Relaxed structures from a DFT study of Cu at the coincidence interface of Ru(0001) with Si-terminated 3C-SiC(111)

They can include metastable forms and reference structures, such as a clean host or a free molecule. Learned potentials proposed many of the starting structures, and made any amorphous part.

A slab (C36CuRu84Si36, net moment 7.7 μB), relaxed in r2SCAN with the first 30 atoms held:
157
Lattice="8.1126 4.6838 0 -8.1126 4.6838 0 0 0 35.72" pbc="T T F"
Si 0.049 0.054 14.022
Si -2.673 1.611 14.022
Si 2.736 1.611 14.022
Si -5.365 3.158 14.022
Si 0.044 3.159 14.022
Si 5.453 3.158 14.022
Si -2.655 4.737 14.022
Si 2.754 4.737 14.022
Si 0.032 6.295 14.022
C 0.943 1.608 14.496
C -1.761 6.291 14.496
C 3.647 6.291 14.496
C -1.761 3.169 14.671
C 3.648 3.169 14.671
C -4.466 4.73 14.707
C 0.943 4.73 14.707
C 6.351 4.73 14.707
C 0.943 7.853 14.671
Ru -1.768 1.61 16.535
Ru -5.817 3.943 16.535
Ru -0.408 3.943 16.535
Ru 5 3.943 16.535
Ru -3.108 3.953 16.535
Ru 2.301 3.953 16.535
Ru -4.472 6.295 16.535
Ru 0.937 6.294 16.535
Ru -0.404 8.637 16.535
Ru 0.943 1.608 16.589
Ru -1.761 6.291 16.589
Ru 3.647 6.291 16.589
Cu -0.858 4.727 4.773
Si 0.032 0.045 6.475
Si -2.656 1.615 6.524
Si 2.752 1.615 6.475
Si -5.362 3.162 6.475
Si 0.007 3.229 6.463
Si 5.455 3.162 6.523
Si -2.594 4.729 6.463
Si 2.736 4.729 6.524
Si 0.008 6.231 6.463
C 0.931 1.629 7.028
C -4.44 4.73 7.035
C 0.931 7.831 7.034
C -1.768 3.157 7.15
C 3.647 3.168 7.094
C 6.352 4.73 7.095
C -1.768 6.303 7.144
C 3.647 6.291 7.088
C 0.957 4.73 7.151
Si 0.938 1.616 8.961
Si -1.762 3.166 9.023
Si 3.646 3.166 9.001
Si -4.455 4.73 8.968
Si 0.946 4.73 9.024
Si 6.354 4.73 9.002
Si -1.762 6.294 9.017
Si 3.646 6.293 8.995
Si 0.938 7.844 8.967
C -0.85 1.605 9.61
C -3.57 3.168 9.61
C 1.843 3.159 9.61
C -6.27 4.733 9.564
C -0.862 4.733 9.627
C 4.546 4.733 9.605
C -3.565 6.289 9.61
C 1.849 6.298 9.61
C -0.856 7.852 9.61
Si -0.852 1.606 11.507
Si -3.569 3.168 11.507
Si 1.842 3.161 11.507
Si -6.27 4.733 11.487
Si -0.862 4.733 11.516
Si 4.547 4.733 11.505
Si -3.564 6.289 11.507
Si 1.848 6.296 11.507
Si -0.857 7.851 11.507
C 0.036 0.034 12.113
C -2.646 1.606 12.113
C 2.759 1.602 12.113
C -5.375 3.187 12.113
C 0.037 3.183 12.118
C 5.445 3.182 12.113
C -2.674 4.717 12.119
C 2.735 4.718 12.113
C 0.058 6.291 12.119
Ru -3.103 2.396 18.617
Ru -0.419 2.393 18.618
Ru 2.305 2.396 18.617
Ru -7.166 4.719 18.618
Ru -4.464 4.731 18.62
Ru -1.758 4.719 18.618
Ru 0.944 4.731 18.62
Ru 3.651 4.719 18.618
Ru 6.352 4.731 18.62
Ru -3.123 7.077 18.618
Ru -0.399 7.08 18.617
Ru 2.285 7.077 18.618
Ru -1.759 1.609 20.745
Ru 5 3.95 20.746
Ru -5.817 3.95 20.746
Ru -3.112 3.95 20.745
Ru -0.408 3.95 20.746
Ru 2.296 3.95 20.745
Ru -4.463 6.293 20.746
Ru 0.945 6.293 20.745
Ru -0.408 8.634 20.745
Ru 0.944 1.608 20.759
Ru -1.76 6.292 20.759
Ru 3.648 6.292 20.759
Ru -3.108 2.391 22.89
Ru -0.41 2.391 22.89
Ru 2.3 2.391 22.89
Ru -7.168 4.728 22.89
Ru -4.464 4.731 22.896
Ru -1.76 4.728 22.89
Ru 0.945 4.731 22.896
Ru 3.649 4.728 22.89
Ru 6.353 4.731 22.895
Ru -3.114 7.075 22.89
Ru -0.404 7.075 22.89
Ru 2.294 7.075 22.89
Ru -1.758 1.61 25.027
Ru 0.946 1.609 25.026
Ru -5.815 3.951 25.027
Ru -3.11 3.951 25.027
Ru -0.407 3.951 25.027
Ru 2.299 3.951 25.027
Ru 5.002 3.951 25.027
Ru -4.463 6.294 25.027
Ru -1.758 6.293 25.026
Ru 0.946 6.294 25.027
Ru 3.65 6.293 25.026
Ru -0.405 8.635 25.027
Ru -3.108 2.391 27.163
Ru -0.404 2.392 27.163
Ru 2.3 2.391 27.163
Ru -7.164 4.733 27.163
Ru -4.46 4.734 27.165
Ru -1.756 4.733 27.163
Ru 0.948 4.734 27.165
Ru 3.652 4.733 27.163
Ru 6.357 4.734 27.166
Ru -3.108 7.075 27.163
Ru -0.404 7.075 27.163
Ru 2.301 7.075 27.163
Ru -1.755 1.612 29.209
Ru 0.948 1.611 29.211
Ru -5.812 3.953 29.209
Ru -3.107 3.952 29.209
Ru -0.404 3.953 29.209
Ru 2.301 3.952 29.209
Ru 5.004 3.953 29.209
Ru -4.46 6.296 29.209
Ru -1.756 6.295 29.211
Ru 0.949 6.296 29.209
Ru 3.653 6.295 29.211
Ru -0.403 8.636 29.209

A slab (C36CuRu84Si36, net moment 7.6 μB), relaxed in r2SCAN with the first 30 atoms held:
157
Lattice="8.1126 4.6838 0 -8.1126 4.6838 0 0 0 35.72" pbc="T T F"
Si 0.049 0.054 14.022
Si -2.673 1.611 14.022
Si 2.736 1.611 14.022
Si -5.365 3.158 14.022
Si 0.044 3.159 14.022
Si 5.453 3.158 14.022
Si -2.655 4.737 14.022
Si 2.754 4.737 14.022
Si 0.032 6.295 14.022
C 0.943 1.608 14.496
C -1.761 6.291 14.496
C 3.647 6.291 14.496
C -1.761 3.169 14.671
C 3.648 3.169 14.671
C -4.466 4.73 14.707
C 0.943 4.73 14.707
C 6.351 4.73 14.707
C 0.943 7.853 14.671
Ru -1.768 1.61 16.535
Ru -5.817 3.943 16.535
Ru -0.408 3.943 16.535
Ru 5 3.943 16.535
Ru -3.108 3.953 16.535
Ru 2.301 3.953 16.535
Ru -4.472 6.295 16.535
Ru 0.937 6.294 16.535
Ru -0.404 8.637 16.535
Ru 0.943 1.608 16.589
Ru -1.761 6.291 16.589
Ru 3.647 6.291 16.589
Cu 0.942 1.608 4.799
Si 0.081 0.115 6.486
Si -2.66 1.607 6.482
Si 2.666 1.607 6.486
Si 0.082 3.1 6.486
Si -5.368 3.171 6.482
Si 5.45 3.169 6.487
Si -2.663 4.73 6.487
Si 2.745 4.728 6.482
Si 0.042 6.291 6.487
C -1.746 3.165 7.062
C 3.636 3.158 7.062
C -4.476 4.741 7.063
C 0.939 4.715 7.063
C 6.367 4.734 7.063
C -1.761 6.291 7.075
C 3.647 6.291 7.071
C 0.939 7.868 7.062
C 0.943 1.608 7.283
Si -1.755 3.165 8.984
Si 3.641 3.165 8.984
Si -4.472 4.734 8.985
Si 0.943 4.723 8.985
Si 6.358 4.734 8.985
Si -1.761 6.291 8.983
Si 3.647 6.291 8.977
Si 0.943 7.86 8.984
Si 0.943 1.608 9.091
C -0.871 1.608 9.635
C -3.564 3.167 9.588
C 1.851 3.178 9.635
C -6.263 4.721 9.635
C -0.861 4.732 9.595
C 4.547 4.731 9.588
C -3.561 6.292 9.595
C 1.846 6.292 9.588
C -0.86 7.85 9.595
Si -0.867 1.608 11.519
Si -3.565 3.166 11.497
Si 1.848 3.175 11.518
Si -6.265 4.724 11.519
Si -0.861 4.732 11.5
Si 4.547 4.733 11.497
Si -3.561 6.292 11.5
Si 1.848 6.292 11.497
Si -0.861 7.85 11.5
C 0.031 0.033 12.118
C -2.654 1.605 12.118
C 2.763 1.605 12.118
C -5.369 3.177 12.117
C 0.035 3.185 12.118
C 5.444 3.183 12.109
C -2.672 4.718 12.109
C 2.74 4.724 12.117
C 0.058 6.289 12.11
Ru -3.104 2.396 18.617
Ru -0.419 2.393 18.618
Ru 2.305 2.396 18.617
Ru -7.167 4.719 18.618
Ru -4.465 4.731 18.62
Ru -1.758 4.719 18.618
Ru 0.943 4.731 18.62
Ru 3.65 4.719 18.618
Ru 6.352 4.731 18.62
Ru -3.124 7.077 18.618
Ru -0.399 7.08 18.617
Ru 2.285 7.077 18.618
Ru -1.76 1.608 20.745
Ru -5.818 3.95 20.746
Ru -3.113 3.95 20.745
Ru -0.41 3.95 20.746
Ru 2.295 3.95 20.745
Ru 4.999 3.949 20.746
Ru -4.464 6.292 20.745
Ru 0.944 6.292 20.745
Ru -0.409 8.633 20.745
Ru 0.943 1.608 20.759
Ru -1.762 6.291 20.759
Ru 3.647 6.291 20.759
Ru -3.11 2.39 22.89
Ru -0.412 2.39 22.89
Ru 2.298 2.39 22.89
Ru -7.17 4.727 22.89
Ru -4.466 4.73 22.895
Ru -1.762 4.727 22.89
Ru 0.943 4.73 22.895
Ru 3.647 4.727 22.89
Ru 6.351 4.73 22.895
Ru -3.116 7.074 22.89
Ru -0.406 7.074 22.89
Ru 2.292 7.074 22.89
Ru -1.761 1.609 25.027
Ru 0.943 1.608 25.026
Ru -5.817 3.95 25.027
Ru -3.112 3.95 25.027
Ru -0.409 3.95 25.027
Ru 2.297 3.95 25.027
Ru 4.999 3.95 25.027
Ru -4.465 6.293 25.027
Ru -1.761 6.292 25.026
Ru 0.944 6.293 25.027
Ru 3.648 6.292 25.026
Ru -0.408 8.634 25.027
Ru -3.111 2.389 27.163
Ru -0.406 2.39 27.163
Ru 2.297 2.389 27.163
Ru -7.167 4.732 27.163
Ru -4.462 4.732 27.165
Ru -1.759 4.732 27.163
Ru 0.946 4.732 27.165
Ru 3.65 4.732 27.163
Ru 6.354 4.732 27.165
Ru -3.11 7.074 27.163
Ru -0.407 7.073 27.163
Ru 2.298 7.074 27.163
Ru -1.758 1.61 29.208
Ru 0.946 1.609 29.211
Ru -5.815 3.951 29.208
Ru -3.11 3.95 29.208
Ru -0.407 3.951 29.208
Ru 2.299 3.95 29.208
Ru 5.002 3.951 29.208
Ru -4.462 6.294 29.208
Ru -1.759 6.293 29.211
Ru 0.946 6.294 29.208
Ru 3.65 6.293 29.211
Ru -0.406 8.634 29.208

A slab (C36CuRu83Si36, net moment 8.7 μB), relaxed in r2SCAN with the first 30 atoms held:
156
Lattice="8.1126 4.6838 0 -8.1126 4.6838 0 0 0 35.72" pbc="T T F"
Si 0.049 0.054 14.022
Si -2.673 1.611 14.022
Si 2.736 1.611 14.022
Si -5.365 3.158 14.022
Si 0.044 3.159 14.022
Si 5.453 3.158 14.022
Si -2.655 4.737 14.022
Si 2.754 4.737 14.022
Si 0.032 6.295 14.022
C 0.943 1.608 14.496
C -1.761 6.291 14.496
C 3.647 6.291 14.496
C -1.761 3.169 14.671
C 3.648 3.169 14.671
C -4.466 4.73 14.707
C 0.943 4.73 14.707
C 6.351 4.73 14.707
C 0.943 7.853 14.671
Ru -1.768 1.61 16.535
Ru -5.817 3.943 16.535
Ru -0.408 3.943 16.535
Ru 5 3.943 16.535
Ru -3.108 3.953 16.535
Ru 2.301 3.953 16.535
Ru -4.472 6.295 16.535
Ru 0.937 6.294 16.535
Ru -0.404 8.637 16.535
Ru 0.943 1.608 16.589
Ru -1.761 6.291 16.589
Ru 3.647 6.291 16.589
Si 0.041 0.045 6.495
Si -2.661 1.607 6.495
Si 2.747 1.607 6.496
Si -5.367 3.17 6.496
Si 0.042 3.17 6.495
Si 5.45 3.17 6.495
Si -2.663 4.729 6.496
Si 2.745 4.729 6.495
Si 0.043 6.291 6.496
C 0.943 1.607 7.086
C -1.761 3.169 7.091
C 3.648 3.169 7.091
C -4.465 4.73 7.092
C 0.943 4.73 7.092
C 6.352 4.73 7.092
C -1.761 6.291 7.086
C 3.648 6.291 7.086
C 0.943 7.853 7.091
Si 0.943 1.607 8.991
Si -1.761 3.169 8.997
Si 3.648 3.169 8.997
Si -4.465 4.73 8.998
Si 0.943 4.73 8.998
Si 6.352 4.73 8.998
Si -1.761 6.291 8.991
Si 3.647 6.291 8.991
Si 0.943 7.853 8.997
C -0.855 1.608 9.605
C -3.565 3.165 9.605
C 1.843 3.165 9.605
C -6.27 4.733 9.605
C -0.862 4.733 9.605
C 4.546 4.733 9.605
C -3.56 6.292 9.605
C 1.849 6.292 9.605
C -0.861 7.849 9.605
Si -0.856 1.608 11.505
Si -3.565 3.165 11.505
Si 1.843 3.166 11.505
Si -6.27 4.733 11.505
Si -0.862 4.733 11.505
Si 4.547 4.733 11.505
Si -3.56 6.292 11.505
Si 1.848 6.292 11.505
Si -0.861 7.849 11.505
C 0.032 0.034 12.114
C -2.647 1.605 12.114
C 2.762 1.605 12.114
C -5.372 3.183 12.114
C 0.036 3.183 12.114
C 5.445 3.183 12.114
C -2.672 4.718 12.114
C 2.736 4.718 12.114
C 0.058 6.289 12.114
Ru -3.102 2.396 18.617
Ru -0.418 2.394 18.614
Ru 2.305 2.397 18.618
Ru -7.166 4.718 18.618
Ru -4.465 4.732 18.621
Ru -1.757 4.719 18.614
Ru 0.943 4.731 18.616
Ru 3.651 4.72 18.618
Ru 6.353 4.731 18.621
Ru -3.123 7.078 18.618
Ru -0.398 7.079 18.618
Ru 2.286 7.077 18.618
Ru -1.758 1.611 20.742
Ru -3.11 3.95 20.742
Ru -5.816 3.951 20.744
Ru 2.297 3.951 20.742
Ru 5.001 3.951 20.744
Ru -4.463 6.294 20.747
Ru 0.946 6.292 20.743
Ru -0.407 8.634 20.747
Ru 0.945 1.61 20.756
Ru -0.408 3.951 20.757
Ru -1.758 6.292 20.756
Ru 3.65 6.293 20.762
Ru -3.107 2.392 22.901
Ru -0.41 2.391 22.888
Ru 2.3 2.391 22.901
Ru -7.167 4.727 22.888
Ru -4.465 4.731 22.892
Ru -1.76 4.728 22.888
Ru 0.945 4.731 22.893
Ru 3.651 4.728 22.887
Ru 6.353 4.73 22.893
Ru -3.114 7.077 22.888
Ru -0.404 7.074 22.901
Ru 2.296 7.077 22.887
Ru -1.755 1.608 25.024
Ru 0.943 1.607 25.023
Ru -5.814 3.951 25.024
Ru -3.109 3.955 25.024
Ru -0.406 3.951 25.027
Ru 2.299 3.956 25.024
Ru 5.003 3.951 25.024
Ru -4.463 6.295 25.033
Ru -1.761 6.292 25.023
Ru 0.95 6.292 25.024
Ru 3.652 6.294 25.032
Ru -0.405 8.635 25.033
Ru -0.404 2.411 27.137
Ru -1.739 4.723 27.137
Ru 0.932 4.724 27.138
Ru -3.1 2.396 27.159
Ru 2.292 2.396 27.16
Ru -7.162 4.729 27.165
Ru -4.465 4.734 27.167
Ru 3.658 4.734 27.165
Ru 6.355 4.729 27.167
Ru -3.11 7.08 27.165
Ru -0.404 7.065 27.16
Ru 2.304 7.08 27.164
Ru -1.756 1.591 29.202
Ru 0.947 1.593 29.205
Ru -5.812 3.954 29.203
Ru -3.126 3.962 29.202
Ru 2.319 3.961 29.203
Ru 5.005 3.953 29.203
Ru -4.466 6.299 29.208
Ru -1.772 6.304 29.206
Ru 0.966 6.306 29.202
Ru 3.658 6.298 29.211
Ru -0.403 8.628 29.208
Cu -0.404 3.953 29.304

A slab (C36CuRu83Si36, net moment 8.7 μB), relaxed in r2SCAN with the first 30 atoms held:
156
Lattice="8.1126 4.6838 0 -8.1126 4.6838 0 0 0 35.72" pbc="T T F"
Si 0.049 0.054 14.022
Si -2.673 1.611 14.022
Si 2.736 1.611 14.022
Si -5.365 3.158 14.022
Si 0.044 3.159 14.022
Si 5.453 3.158 14.022
Si -2.655 4.737 14.022
Si 2.754 4.737 14.022
Si 0.032 6.295 14.022
C 0.943 1.608 14.496
C -1.761 6.291 14.496
C 3.647 6.291 14.496
C -1.761 3.169 14.671
C 3.648 3.169 14.671
C -4.466 4.73 14.707
C 0.943 4.73 14.707
C 6.351 4.73 14.707
C 0.943 7.853 14.671
Ru -1.768 1.61 16.535
Ru -5.817 3.943 16.535
Ru -0.408 3.943 16.535
Ru 5 3.943 16.535
Ru -3.108 3.953 16.535
Ru 2.301 3.953 16.535
Ru -4.472 6.295 16.535
Ru 0.937 6.294 16.535
Ru -0.404 8.637 16.535
Ru 0.943 1.608 16.589
Ru -1.761 6.291 16.589
Ru 3.647 6.291 16.589
Si 0.041 0.046 6.497
Si -2.661 1.608 6.497
Si 2.747 1.607 6.497
Si -5.367 3.17 6.497
Si 0.041 3.17 6.497
Si 5.45 3.17 6.497
Si -2.663 4.729 6.497
Si 2.745 4.729 6.497
Si 0.043 6.291 6.497
C 0.943 1.608 7.087
C -1.761 3.169 7.093
C 3.647 3.169 7.093
C -4.465 4.73 7.094
C 0.943 4.73 7.094
C 6.351 4.73 7.094
C -1.761 6.292 7.087
C 3.647 6.292 7.087
C 0.943 7.853 7.093
Si 0.943 1.608 8.992
Si -1.761 3.169 8.998
Si 3.647 3.169 8.998
Si -4.465 4.73 9
Si 0.943 4.73 9
Si 6.351 4.73 9
Si -1.761 6.292 8.992
Si 3.647 6.292 8.992
Si 0.943 7.853 8.998
C -0.856 1.608 9.606
C -3.565 3.165 9.606
C 1.843 3.165 9.606
C -6.271 4.734 9.606
C -0.862 4.734 9.606
C 4.546 4.733 9.606
C -3.56 6.292 9.606
C 1.848 6.292 9.606
C -0.861 7.849 9.606
Si -0.856 1.608 11.506
Si -3.565 3.166 11.506
Si 1.843 3.166 11.506
Si -6.27 4.733 11.506
Si -0.862 4.733 11.506
Si 4.547 4.733 11.506
Si -3.56 6.292 11.506
Si 1.848 6.292 11.506
Si -0.861 7.85 11.506
C 0.032 0.034 12.114
C -2.647 1.606 12.114
C 2.761 1.606 12.114
C -5.372 3.184 12.114
C 0.036 3.184 12.114
C 5.444 3.184 12.114
C -2.672 4.718 12.114
C 2.736 4.718 12.114
C 0.057 6.29 12.114
Ru -3.103 2.396 18.615
Ru -0.418 2.393 18.62
Ru 2.306 2.396 18.614
Ru -7.165 4.719 18.615
Ru -4.463 4.731 18.621
Ru -1.757 4.719 18.616
Ru 0.945 4.731 18.618
Ru 3.65 4.719 18.62
Ru 6.354 4.731 18.618
Ru -3.123 7.078 18.619
Ru -0.398 7.081 18.619
Ru 2.285 7.077 18.619
Ru -1.759 1.609 20.746
Ru -5.815 3.951 20.746
Ru -0.408 3.952 20.746
Ru 5 3.951 20.746
Ru -4.462 6.293 20.745
Ru 0.945 6.293 20.745
Ru 0.945 1.609 20.759
Ru -3.11 3.95 20.751
Ru 2.295 3.949 20.751
Ru -1.76 6.293 20.758
Ru 3.649 6.293 20.758
Ru -0.407 8.637 20.751
Ru -3.111 2.389 22.89
Ru -0.408 2.391 22.902
Ru 2.303 2.388 22.89
Ru -7.164 4.727 22.889
Ru -4.463 4.732 22.897
Ru -1.758 4.732 22.889
Ru 0.944 4.736 22.895
Ru 3.649 4.728 22.891
Ru 6.349 4.731 22.895
Ru -3.114 7.075 22.886
Ru -0.404 7.076 22.891
Ru 2.294 7.076 22.886
Ru -1.751 1.614 25.001
Ru 0.94 1.613 25
Ru -0.405 3.944 25.001
Ru -5.81 3.95 25.026
Ru -3.108 3.952 25.029
Ru 2.298 3.951 25.028
Ru 4.999 3.95 25.026
Ru -4.458 6.292 25.025
Ru -1.757 6.298 25.024
Ru 0.946 6.299 25.026
Ru 3.647 6.291 25.024
Ru -0.404 8.637 25.029
Cu -0.403 2.392 27.127
Ru -3.111 2.395 27.162
Ru 2.304 2.395 27.163
Ru -7.166 4.729 27.163
Ru -4.466 4.738 27.171
Ru -1.761 4.735 27.163
Ru 0.954 4.735 27.165
Ru 3.658 4.737 27.169
Ru 6.359 4.73 27.165
Ru -3.108 7.076 27.17
Ru -0.404 7.068 27.168
Ru 2.3 7.076 27.17
Ru -1.772 1.603 29.212
Ru 0.966 1.601 29.214
Ru -5.819 3.984 29.219
Ru -3.112 3.955 29.191
Ru -0.405 3.974 29.212
Ru 2.306 3.955 29.192
Ru 5.011 3.985 29.218
Ru -4.489 6.287 29.218
Ru -1.733 6.274 29.221
Ru 0.926 6.275 29.219
Ru 3.682 6.285 29.22
Ru -0.404 8.631 29.191
